Relaxed surfaces of Ti4N2Ga (P63/mmc)

Miller indices refer to the conventional cell with roughly a = 3.0 Å, c = 22.9 Å. A slab's termination, or an adsorbate's site, needn't be the most stable one. Unless it was free, the lattice is the bulk crystal's, which may come from another functional.

A (10-10) slab (8 Ga, 16 N and 32 Ti atoms), relaxed in r2SCAN:
56
Lattice="3.001 0 0 0 22.77 0 0 0 28.561" pbc="T T F"
Ga 1.5 5.693 7.536
Ti 0 3.542 8.355
Ti 0 7.843 8.355
N 1.5 2.333 9
N 1.5 9.052 9
Ti 0 1.3 9.965
Ga 0 5.693 10.011
Ti 0 10.085 9.965
Ti 1.5 3.549 10.819
Ti 1.5 7.836 10.819
Ti 1.5 12.607 10.985
Ti 1.5 21.548 10.985
N 0 13.803 11.647
N 0 20.353 11.647
N 0 2.382 11.692
N 0 9.003 11.692
Ti 1.5 1.169 12.538
Ti 1.5 10.216 12.538
Ga 1.5 5.693 12.58
Ti 1.5 14.889 12.569
Ti 1.5 19.266 12.569
Ti 0 3.51 13.398
Ti 0 7.875 13.398
Ti 0 12.59 13.449
Ga 0 17.078 13.363
Ti 0 21.565 13.449
N 1.5 2.383 14.27
N 1.5 9.002 14.27
N 1.5 13.768 14.291
N 1.5 20.387 14.291
Ti 0 1.205 15.112
Ti 0 10.18 15.112
Ga 0 5.693 15.198
Ti 0 14.895 15.163
Ti 0 19.26 15.163
Ti 1.5 3.504 15.992
Ti 1.5 7.881 15.992
Ti 1.5 12.554 16.023
Ga 1.5 17.078 15.981
Ti 1.5 21.601 16.023
N 0 2.417 16.914
N 0 8.968 16.914
N 0 13.767 16.869
N 0 20.388 16.869
Ti 1.5 1.222 17.576
Ti 1.5 10.163 17.576
Ti 1.5 14.934 17.742
Ti 1.5 19.221 17.742
Ga 0 17.078 18.55
Ti 0 12.685 18.596
Ti 0 21.47 18.596
N 1.5 13.718 19.561
N 1.5 20.437 19.561
Ti 0 14.927 20.206
Ti 0 19.228 20.206
Ga 1.5 17.078 21.025

A (10-11) slab (8 Ga, 16 N and 32 Ti atoms), relaxed in r2SCAN:
56
Lattice="3.001 0 0 1.5005 22.9179 0 0 0 27.1805" pbc="T T F"
Ga 1.5 5.472 7.48
Ti 3.001 3.256 8.066
Ti 3.001 7.516 8.524
N 1.5 1.984 8.571
N 1.5 8.601 9.321
Ti 3.001 12.431 9.309
Ti 3.001 0.857 9.422
Ga 3.001 5.229 9.957
N 1.5 13.524 10.013
Ti 3.001 21.159 10.187
Ti 3.001 9.664 10.313
Ti 1.5 3.007 10.507
N 1.5 19.904 10.725
Ti 1.5 7.285 11.006
Ti 3.001 14.447 11.078
N 3.001 1.75 11.253
Ti 3.001 18.732 11.534
Ti 1.5 12.027 11.635
Ti 1.5 0.457 11.969
N 3.001 8.376 11.959
Ga 1.5 16.493 12.126
Ga 1.5 4.95 12.49
N 3.001 13.091 12.649
Ti 1.5 20.924 12.644
Ti 1.5 9.436 12.957
Ti 3.001 2.689 13.065
N 3.001 19.669 13.363
Ti 3.001 7.04 13.546
Ti 1.5 14.11 13.635
N 1.5 1.481 13.818
Ti 1.5 18.46 14.115
Ti 3.001 11.714 14.224
Ti 3.001 0.225 14.537
N 1.5 8.059 14.531
Ga 3.001 16.199 14.69
Ga 3.001 4.657 15.054
N 1.5 12.774 15.222
Ti 3.001 20.692 15.212
Ti 3.001 9.122 15.545
Ti 1.5 2.417 15.646
N 1.5 19.399 15.928
Ti 1.5 6.703 16.103
Ti 3.001 13.864 16.175
N 3.001 1.245 16.455
Ti 3.001 18.142 16.673
Ti 1.5 11.485 16.868
Ti 3.001 22.908 16.994
N 3.001 7.625 17.168
Ga 1.5 15.92 17.223
Ti 1.5 20.292 17.758
Ti 1.5 8.719 17.871
N 3.001 12.549 17.859
N 3.001 19.166 18.609
Ti 1.5 13.634 18.657
Ti 1.5 17.893 19.115
Ga 3.001 15.677 19.7

A (20-21) slab (16 Ga, 32 N and 64 Ti atoms), relaxed in r2SCAN:
112
Lattice="3.001 0 0 1.5005 45.6142 0 0 0 29.1871" pbc="T T F"
Ga 1.5 5.582 7.572
Ti 3.001 3.394 8.283
Ti 3.001 7.688 8.497
Ga 1.5 28.326 8.745
N 1.5 2.156 8.868
N 1.5 8.862 9.203
Ti 3.001 26.139 9.436
Ti 3.001 30.422 9.683
Ti 3.001 1.077 9.781
Ga 3.001 5.458 10.045
N 1.5 24.893 10.004
Ti 3.001 9.844 10.219
Ti 3.001 35.374 10.229
N 1.5 31.546 10.425
Ti 1.5 3.279 10.745
Ti 3.001 44.128 10.674
Ti 3.001 23.809 10.91
N 1.5 36.5 10.879
Ti 1.5 7.557 10.958
Ga 3.001 28.207 11.228
N 1.5 42.903 11.277
Ti 1.5 12.309 11.361
Ti 3.001 32.657 11.362
N 3.001 2.072 11.561
Ti 1.5 21.231 11.805
N 3.001 8.677 11.89
Ti 1.5 26.012 11.885
Ti 3.001 37.474 11.897
N 3.001 13.469 12.083
Ti 3.001 41.775 12.144
Ti 1.5 30.315 12.172
Ti 1.5 0.82 12.344
N 3.001 20.003 12.405
Ga 1.5 5.329 12.609
Ti 1.5 35.084 12.572
N 3.001 24.793 12.692
Ti 1.5 9.844 12.796
Ga 1.5 39.569 12.846
Ti 1.5 14.506 13.059
N 3.001 31.453 13.07
Ti 1.5 44.022 13.139
Ti 3.001 3.112 13.322
Ti 1.5 18.871 13.273
Ti 3.001 7.463 13.537
Ti 1.5 23.536 13.473
N 3.001 36.196 13.532
Ti 3.001 12.167 13.822
Ga 1.5 28.055 13.769
N 3.001 42.805 13.921
Ga 3.001 16.649 13.96
Ti 1.5 32.56 14.016
N 1.5 1.943 14.137
Ti 3.001 21.119 14.268
N 1.5 8.544 14.464
Ti 3.001 25.823 14.454
Ti 1.5 37.263 14.467
N 1.5 13.301 14.723
Ti 3.001 30.195 14.72
Ti 1.5 41.636 14.733
Ti 3.001 0.725 14.919
N 1.5 19.901 15.05
Ga 3.001 5.196 15.228
Ti 3.001 34.898 15.171
N 1.5 24.654 15.266
Ti 3.001 9.677 15.365
Ga 3.001 39.404 15.418
Ti 3.001 14.381 15.65
N 1.5 31.262 15.655
Ti 3.001 43.923 15.714
Ti 1.5 2.973 15.914
Ti 3.001 18.733 15.866
Ti 3.001 23.436 16.048
Ti 1.5 7.338 16.128
N 1.5 36.006 16.117
Ga 3.001 27.89 16.341
Ti 1.5 12 16.391
N 1.5 42.666 16.495
Ga 1.5 16.516 16.578
Ti 3.001 32.375 16.615
N 3.001 1.842 16.782
Ti 1.5 21.024 16.843
Ti 1.5 25.684 17.044
Ti 3.001 37.144 17.015
N 3.001 8.376 17.104
N 3.001 13.168 17.297
Ti 1.5 29.985 17.29
Ti 3.001 41.446 17.302
Ti 1.5 0.614 17.382
N 3.001 19.773 17.626
Ti 1.5 9.536 17.826
Ti 1.5 34.802 17.825
N 3.001 24.556 17.91
Ga 1.5 39.252 17.959
Ti 1.5 14.288 18.229
N 3.001 30.959 18.308
Ti 1.5 43.649 18.277
Ti 1.5 18.566 18.442
Ti 1.5 23.331 18.513
N 3.001 35.913 18.762
Ti 3.001 12.001 18.968
Ti 1.5 32.085 18.958
Ga 3.001 16.386 19.143
N 3.001 42.566 19.183
Ti 3.001 20.767 19.406
Ti 1.5 37.037 19.504
Ti 1.5 41.319 19.751
N 1.5 12.982 19.984
N 1.5 19.689 20.32
Ga 3.001 39.133 20.442
Ti 3.001 14.157 20.69
Ti 3.001 18.45 20.904
Ga 1.5 16.263 21.615

A (0001) slab (2 Ga, 4 N and 8 Ti atoms), relaxed in r2SCAN:
14
Lattice="3.001 0 0 -1.5005 2.5989 0 0 0 35.035" pbc="T T F"
Ti 1.5 0.866 7.384
N 0 0 8.51
Ti 0 1.733 9.655
Ga 1.5 0.866 11.827
Ti 0 1.733 13.983
N 0 0 15.131
Ti 1.5 0.866 16.301
Ti 0 1.733 18.734
N 0 0 19.904
Ti 1.5 0.866 21.052
Ga 0 1.733 23.208
Ti 1.5 0.866 25.38
N 0 0 26.525
Ti 0 1.733 27.651

A (10-12) slab (10 Ga, 20 N and 40 Ti atoms), relaxed in r2SCAN with the first 34 atoms held:
70
Lattice="3.001 0 0 0 23.3558 0 0 0 29.4216" pbc="T T F"
Ti 0 20.626 11.724
Ti 0 13.772 11.937
N 0 7.617 12.309
Ti 1.5 11.322 12.266
N 1.5 19.295 12.309
Ga 1.5 4.2 12.417
Ti 0 1.901 12.781
Ti 0 17.985 12.898
Ga 1.5 15.685 13.262
N 1.5 0.59 13.371
Ti 1.5 8.563 13.413
N 0 12.268 13.371
Ti 0 6.114 13.743
Ti 0 22.615 13.955
Ti 1.5 20.048 14.258
Ti 1.5 13.193 14.47
N 1.5 7.039 14.843
Ti 0 10.744 14.8
N 0 18.717 14.843
Ga 0 3.622 14.951
Ti 1.5 1.322 15.315
Ti 1.5 17.406 15.432
Ga 0 15.107 15.796
N 0 0.012 15.904
Ti 0 7.985 15.947
N 1.5 11.69 15.904
Ti 1.5 5.536 16.277
Ti 1.5 22.036 16.489
Ti 0 19.47 16.792
Ti 0 12.615 17.004
Ti 1.5 10.166 17.334
N 0 6.461 17.376
N 1.5 18.139 17.376
Ga 1.5 3.043 17.485
Ga 1.5 5.26 7.501
Ti 0 3.002 7.855
N 1.5 1.683 8.218
Ti 0 7.152 8.782
Ti 0 0.466 8.935
Ti 1.5 21.155 9.334
N 1.5 8.138 9.699
N 0 19.84 9.705
Ga 0 4.738 9.952
Ti 0 11.913 9.988
Ti 1.5 2.472 10.258
Ti 1.5 18.586 10.383
Ti 0 9.084 10.797
N 1.5 12.899 10.802
Ga 0 16.275 10.784
N 0 1.148 10.865
Ti 1.5 6.66 11.233
Ti 1.5 23.146 11.415
Ti 0 0.728 17.833
Ti 0 16.821 17.967
Ga 1.5 14.525 18.31
N 0 11.112 18.444
Ti 1.5 7.417 18.478
N 1.5 22.822 18.501
Ti 0 4.949 18.787
Ti 0 21.503 18.871
Ti 1.5 18.839 19.293
Ti 1.5 12.09 19.539
N 1.5 5.758 19.94
Ti 0 9.642 19.934
N 0 17.616 20
Ti 1.5 16.305 20.378
Ti 0 6.78 20.748
Ga 0 14.102 20.835
N 1.5 10.563 21.055
Ti 0 11.583 21.85

A (20-23) slab (18 Ga, 36 N and 72 Ti atoms), relaxed in r2SCAN with the first 65 atoms held:
126
Lattice="3.001 0 0 1.5005 46.2027 0 0 0 29.0649" pbc="T T F"
Ti 1.5 0.177 11.718
Ti 3.001 25.632 11.682
N 3.001 36.016 11.702
Ti 1.5 11.691 11.932
Ti 1.5 32.319 11.948
N 3.001 7.994 12.178
Ti 3.001 18.378 12.198
Ti 1.5 43.833 12.161
N 1.5 24.356 12.342
Ti 3.001 29.892 12.411
Ga 1.5 4.588 12.473
Ga 1.5 16.102 12.687
Ti 1.5 37 12.749
N 3.001 42.536 12.818
Ti 3.001 2.312 12.963
N 3.001 12.695 12.983
Ti 3.001 23.059 12.999
Ti 1.5 8.998 13.228
Ti 3.001 34.573 13.212
Ti 1.5 20.512 13.442
N 1.5 30.876 13.458
Ti 1.5 41.26 13.478
N 1.5 1.035 13.623
Ti 3.001 6.571 13.692
Ga 3.001 27.47 13.754
Ti 1.5 13.68 14.03
Ga 3.001 38.984 13.968
N 3.001 19.215 14.099
Ti 1.5 25.194 14.243
N 1.5 35.578 14.263
Ti 1.5 45.941 14.28
Ti 3.001 11.252 14.493
Ti 3.001 31.88 14.509
N 1.5 7.555 14.739
Ti 3.001 43.395 14.723
Ti 1.5 17.939 14.759
N 3.001 23.917 14.904
Ga 3.001 4.149 15.035
Ti 1.5 29.453 14.973
Ga 3.001 15.663 15.248
Ti 3.001 36.562 15.311
N 1.5 42.098 15.38
Ti 1.5 1.873 15.524
N 1.5 12.257 15.544
Ti 1.5 22.62 15.561
Ti 3.001 8.56 15.79
Ti 1.5 34.134 15.774
Ti 3.001 20.074 16.004
N 3.001 30.437 16.02
Ti 3.001 40.821 16.04
N 3.001 0.597 16.185
Ti 1.5 6.133 16.253
Ga 1.5 27.031 16.316
Ga 1.5 38.545 16.529
Ti 3.001 13.241 16.592
N 1.5 18.777 16.66
Ti 3.001 24.755 16.805
N 3.001 35.139 16.825
Ti 3.001 45.502 16.841
Ti 1.5 10.814 17.055
Ti 1.5 31.442 17.071
N 3.001 7.117 17.301
Ti 3.001 17.5 17.321
Ti 1.5 42.956 17.284
N 1.5 23.479 17.465
Ga 1.5 5.396 7.502
Ti 3.001 3.158 7.975
N 1.5 1.861 8.412
Ti 3.001 7.356 8.681
Ga 3.001 28.306 8.81
Ti 3.001 0.686 9.197
Ti 1.5 26.045 9.252
N 1.5 8.387 9.548
Ti 3.001 12.19 9.642
N 3.001 24.746 9.681
Ti 3.001 44.245 9.752
Ga 3.001 5.004 9.973
Ti 1.5 30.296 9.974
N 1.5 42.948 10.186
Ti 1.5 2.764 10.405
N 1.5 13.261 10.383
Ti 1.5 23.563 10.46
Ti 3.001 9.383 10.599
N 3.001 31.308 10.846
Ti 1.5 35.026 10.904
Ti 3.001 41.731 10.931
Ti 3.001 20.911 11.039
N 3.001 1.479 11.085
Ti 1.5 6.982 11.155
Ga 1.5 27.898 11.249
Ti 3.001 14.129 11.491
N 1.5 19.61 11.473
Ga 1.5 39.431 11.462
Ti 3.001 29.001 17.513
Ga 1.5 3.692 17.627
Ga 1.5 15.219 17.797
Ti 1.5 36.147 17.846
N 3.001 41.657 17.92
Ti 3.001 22.201 17.951
Ti 3.001 1.408 18.075
N 3.001 11.818 18.112
Ti 1.5 8.131 18.349
Ti 3.001 33.744 18.402
Ti 1.5 19.578 18.538
N 1.5 29.872 18.62
Ti 1.5 40.374 18.601
N 1.5 0.185 18.81
Ti 3.001 5.684 18.794
Ga 3.001 38.131 19.023
Ti 1.5 12.853 19.154
Ti 1.5 45.092 19.249
N 3.001 18.402 19.313
Ti 3.001 30.94 19.364
N 1.5 34.746 19.455
Ti 3.001 10.433 19.68
Ti 1.5 17.114 19.761
Ti 3.001 42.451 19.806
N 1.5 6.558 19.9
Ga 3.001 14.936 20.335
Ti 3.001 35.778 20.316
Ti 3.001 7.621 20.649
N 1.5 41.272 20.592
N 1.5 11.412 20.751
Ti 3.001 39.974 21.024
Ti 3.001 12.477 21.486
Ga 1.5 37.737 21.498
